Relaxed crystal structures

DyNiPtO4 (P4/mmm), relaxed in r2SCAN+U:
{"group": "P4/mmm", "cell": {"a": 5.419, "c": 6.066}, "sites": [["Dy", "2e", 0, 0.5, 0.5], ["Ni", "2g", 0, 0, 0.1945], ["Pt", "2h", 0.5, 0.5, 0.222], ["O", "8r", 0.244, 0.244, 0.2738]]}

DyNiPtO4 (Pnma), relaxed in r2SCAN+U:
{"group": "Pnma", "cell": {"a": 9.184, "b": 3.196, "c": 10.709}, "sites": [["Dy", "4c", 0.77, 0.25, 0.6491], ["Ni", "4c", 0.4184, 0.25, 0.1021], ["Pt", "4c", 0.4388, 0.25, 0.6189], ["O", "4c", 0.2115, 0.25, 0.1854], ["O", "4c", 0.1243, 0.25, 0.4713], ["O", "4c", 0.5185, 0.25, 0.7899], ["O", "4c", 0.4034, 0.25, 0.4272]]}

DyNiPtO4 (P-1), relaxed in r2SCAN+U:
{"group": "P-1", "cell": {"a": 5.368, "b": 5.704, "c": 10.62, "alpha": 94.23, "beta": 91.62, "gamma": 93.9}, "sites": [["Dy", "2i", 0.0136, 0.0982, 0.6885], ["Dy", "2i", 0.4511, 0.3945, 0.3023], ["Ni", "2i", 0.0352, 0.5613, 0.8552], ["Ni", "2i", 0.4789, 0.9461, 0.1413], ["Pt", "1a", 0, 0, 0], ["Pt", "1e", 0.5, 0.5, 0], ["Pt", "1f", 0.5, 0, 0.5], ["Pt", "1g", 0, 0.5, 0.5], ["O", "2i", 0.1455, 0.4765, 0.6761], ["O", "2i", 0.1547, 0.1372, 0.172], ["O", "2i", 0.1889, 0.1943, 0.4477], ["O", "2i", 0.1946, 0.2246, 0.8913], ["O", "2i", 0.2945, 0.6986, 0.4317], ["O", "2i", 0.302, 0.6239, 0.155], ["O", "2i", 0.3689, 0.7268, 0.8822], ["O", "2i", 0.3903, 0.9672, 0.6778]]}

DyNiPtO4 (P1), relaxed in r2SCAN+U:
{"group": "P1", "cell": {"a": 5.373, "b": 5.372, "c": 30.04, "alpha": 90.05, "beta": 89.88, "gamma": 119.85}, "sites": [["Pt", "1a", 0, 0, 0], ["Pt", "1a", 0.3646, 0.7204, -0.0005], ["Pt", "1a", 0.6604, 0.3225, 0.0005], ["O", "1a", -0.0001, 0.0072, 0.067], ["O", "1a", 0.3526, 0.6916, 0.0656], ["O", "1a", 0.6717, 0.3348, 0.0679], ["Pt", "1a", 0.6735, 0.0054, 0.1006], ["Ni", "1a", 0.0155, 0.6816, 0.0966], ["Ni", "1a", 0.3298, 0.3451, 0.0959], ["O", "1a", 0.0244, 0.3556, 0.1366], ["O", "1a", 0.6393, 0.6748, 0.1391], ["O", "1a", 0.3302, 0.9666, 0.1393], ["Dy", "1a", 0.669, 0.3418, 0.175], ["Ni", "1a", 0.3354, 0.6714, 0.1874], ["O", "1a", 0.6166, 0.012, 0.2278], ["O", "1a", -0.0035, 0.6141, 0.2278], ["O", "1a", 0.3917, 0.3913, 0.2283], ["Dy", "1a", 0.0013, 0.0054, 0.2521], ["Pt", "1a", 0.6681, 0.339, 0.2703], ["O", "1a", 0.7367, 0.6809, 0.3072], ["O", "1a", 0.3266, 0.066, 0.3071], ["O", "1a", 0.9408, 0.2706, 0.3071], ["Dy", "1a", 0.334, 0.6717, 0.3275], ["Ni", "1a", 0.0005, 0.0056, 0.3541], ["O", "1a", 0.2868, 0.3602, 0.3854], ["O", "1a", 0.6448, 0.9369, 0.3853], ["O", "1a", 0.0685, 0.7188, 0.3853], ["Dy", "1a", 0.6672, 0.3391, 0.4091], ["Pt", "1a", 0.3333, 0.6722, 0.4285], ["O", "1a", 0.3996, 0.0175, 0.4646], ["O", "1a", -0.0117, 0.3935, 0.4646], ["O", "1a", 0.612, 0.6063, 0.4646], ["Dy", "1a", -0.0006, 0.0052, 0.4872], ["Ni", "1a", 0.6659, 0.339, 0.5116], ["O", "1a", 0.9508, 0.6908, 0.5443], ["O", "1a", 0.3129, 0.2714, 0.5443], ["O", "1a", 0.7325, 0.0536, 0.5443], ["Dy", "1a", 0.3326, 0.6724, 0.5681], ["Pt", "1a", -0.0014, 0.0055, 0.5873], ["O", "1a", 0.0682, 0.3504, 0.6236], ["O", "1a", 0.6541, 0.7305, 0.6236], ["O", "1a", 0.2737, 0.9364, 0.6236], ["Dy", "1a", 0.6648, 0.3385, 0.6444], ["Ni", "1a", 0.3313, 0.6724, 0.6713], ["O", "1a", 0.6214, 0.0317, 0.7018], ["O", "1a", -0.0293, 0.6022, 0.7018], ["O", "1a", 0.4003, 0.3818, 0.7018], ["Dy", "1a", -0.0018, 0.0055, 0.7248], ["Pt", "1a", 0.6639, 0.3386, 0.7456], ["O", "1a", 0.7132, 0.6893, 0.7803], ["O", "1a", 0.3143, 0.0362, 0.7801], ["O", "1a", 0.9653, 0.2915, 0.7803], ["Dy", "1a", 0.3319, 0.672, 0.8117], ["Ni", "1a", -0.004, 0.0087, 0.8226], ["O", "1a", 0.302, 0.3269, 0.8646], ["O", "1a", 0.6592, 0.987, 0.8651], ["O", "1a", 0.0217, 0.7059, 0.8641], ["Pt", "1a", 0.3391, 0.0165, 0.901], ["Ni", "1a", -0.0049, 0.3419, 0.9024], ["Ni", "1a", 0.6704, 0.6743, 0.902], ["O", "1a", 0.0095, 0.0102, 0.9343], ["O", "1a", 0.3411, 0.6923, 0.9341], ["O", "1a", 0.666, 0.3413, 0.9345]]}

DyNiPtO4 (P-1), relaxed in r2SCAN+U:
{"group": "P-1", "cell": {"a": 5.454, "b": 5.88, "c": 6.224, "alpha": 115.68, "beta": 113.92, "gamma": 93.23}, "sites": [["Dy", "2i", 0.373, 0.6211, 0.7501], ["Ni", "1a", 0, 0, 0], ["Ni", "1c", 0, 0.5, 0], ["Pt", "1b", 0, 0, 0.5], ["Pt", "1f", 0.5, 0, 0.5], ["O", "2i", 0.0243, 0.2339, 0.3489], ["O", "2i", 0.2201, 0.3223, 0.8668], ["O", "2i", 0.3205, 0.616, 0.3443], ["O", "2i", 0.3683, 0.9796, 0.1408]]}

DyNiPtO4 (P-1), relaxed in r2SCAN+U:
{"group": "P-1", "cell": {"a": 5.724, "b": 5.673, "c": 6.229, "alpha": 115.02, "beta": 117.31, "gamma": 89.51}, "sites": [["Dy", "2i", 0.3708, 0.636, 0.7491], ["Ni", "1a", 0, 0, 0], ["Pt", "1c", 0, 0.5, 0], ["Pt", "1b", 0, 0, 0.5], ["Ni", "1f", 0.5, 0, 0.5], ["O", "2i", 0.0364, 0.233, 0.3446], ["O", "2i", 0.2423, 0.3273, 0.8572], ["O", "2i", 0.3512, 0.6396, 0.3576], ["O", "2i", 0.3655, 0.9865, 0.1505]]}

DyNiPtO4 (C2), relaxed in r2SCAN+U:
{"group": "C2", "cell": {"a": 8.059, "b": 9.769, "c": 8, "beta": 89.38}, "sites": [["Dy", "2a", 0, 0.6259, 0], ["Dy", "2b", 0, 0.125, 0.5], ["Dy", "4c", 0.2365, 0.375, 0.7426], ["Pt", "4c", 0.8792, 0.0048, 0.1148], ["Pt", "4c", 0.618, 0.246, 0.6241], ["Ni", "4c", 0.3627, -0.0021, 0.6401], ["Ni", "4c", 0.1419, 0.2521, 0.1361], ["O", "4c", 0.9435, 0.1831, 0.2239], ["O", "4c", 0.4087, 0.17, 0.7309], ["O", "4c", 0.8176, 0.8234, 0.0154], ["O", "4c", 0.3303, 0.826, 0.5325], ["O", "4c", 0.4879, 0.4276, 0.3183], ["O", "4c", 0.9627, 0.424, 0.8259], ["O", "4c", 0.2656, 0.5792, 0.9102], ["O", "4c", 0.7757, 0.5671, 0.4427]]}

DyNiPtO4 (P21/c), relaxed in r2SCAN+U:
{"group": "P2_1/c", "cell": {"a": 5.428, "b": 9.947, "c": 5.976, "beta": 96.98}, "sites": [["Dy", "4e", 0.2458, 0.1218, 0.4951], ["Ni", "4e", 0.2594, 0.7457, 0.2665], ["Pt", "2a", 0, 0, 0], ["Pt", "2b", 0.5, 0, 0], ["O", "4e", 0.0468, 0.1827, 0.137], ["O", "4e", 0.092, 0.5735, 0.8105], ["O", "4e", 0.4086, 0.5628, 0.186], ["O", "4e", 0.4998, 0.1954, 0.924]]}

DyNiPtO4 (C2/c), relaxed in r2SCAN+U:
{"group": "C2/c", "cell": {"a": 7.492, "b": 10.014, "c": 5.449, "beta": 128.83}, "sites": [["Dy", "4e", 0, 0.377, 0.25], ["Ni", "4c", 0.25, 0.25, 0], ["Pt", "4a", 0, 0, 0], ["O", "8f", 0.1206, 0.1863, 0.5881], ["O", "8f", 0.1857, 0.4289, 0.7785]]}

DyNiPtO4 (P2), relaxed in r2SCAN+U:
{"group": "P2", "cell": {"a": 5.536, "b": 6.078, "c": 5.597, "beta": 110.9}, "sites": [["Dy", "1a", 0, 0, 0], ["Dy", "1b", 0, 0.3605, 0.5], ["Ni", "1c", 0.5, 0.3268, 0], ["Ni", "1c", 0.5, 0.8072, 0], ["Pt", "1d", 0.5, 0.0553, 0.5], ["Pt", "1d", 0.5, 0.557, 0.5], ["O", "2e", 0.2529, 0.0854, 0.7867], ["O", "2e", 0.2719, 0.5694, 0.7866], ["O", "2e", 0.2877, 0.3024, 0.2712], ["O", "2e", 0.3113, 0.8051, 0.2681]]}

DyNiPtO4 (P-1), relaxed in r2SCAN+U:
{"group": "P-1", "cell": {"a": 5.325, "b": 5.914, "c": 16.436, "alpha": 98.7, "beta": 92.03, "gamma": 90.86}, "sites": [["Dy", "2i", 0.0086, 0.0688, 0.1643], ["Dy", "2i", 0.3142, 0.7538, 0.5019], ["Dy", "2i", 0.4216, 0.4192, 0.8243], ["Ni", "2i", 0.1412, 0.9103, 0.3364], ["Ni", "2i", 0.3429, 0.3242, 0.6515], ["Ni", "2i", 0.3624, 0.8576, 0.6778], ["Pt", "2i", 0.0359, 0.5368, 0.0842], ["Pt", "2i", 0.1428, 0.4094, 0.3375], ["Pt", "2i", 0.4985, 0.2436, 0.0009], ["O", "2i", 0.0069, 0.3164, 0.5932], ["O", "2i", 0.0385, 0.8136, 0.6029], ["O", "2i", 0.1747, 0.6258, 0.7374], ["O", "2i", 0.1944, 0.1321, 0.7418], ["O", "2i", 0.2194, 0.2138, 0.9151], ["O", "2i", 0.2245, 0.7127, 0.9117], ["O", "2i", 0.2876, 0.3005, 0.1014], ["O", "2i", 0.2942, 0.1362, 0.2688], ["O", "2i", 0.2921, 0.7921, 0.1008], ["O", "2i", 0.3226, 0.6325, 0.2781], ["O", "2i", 0.466, 0.4473, 0.4111], ["O", "2i", 0.4893, 0.953, 0.4118]]}
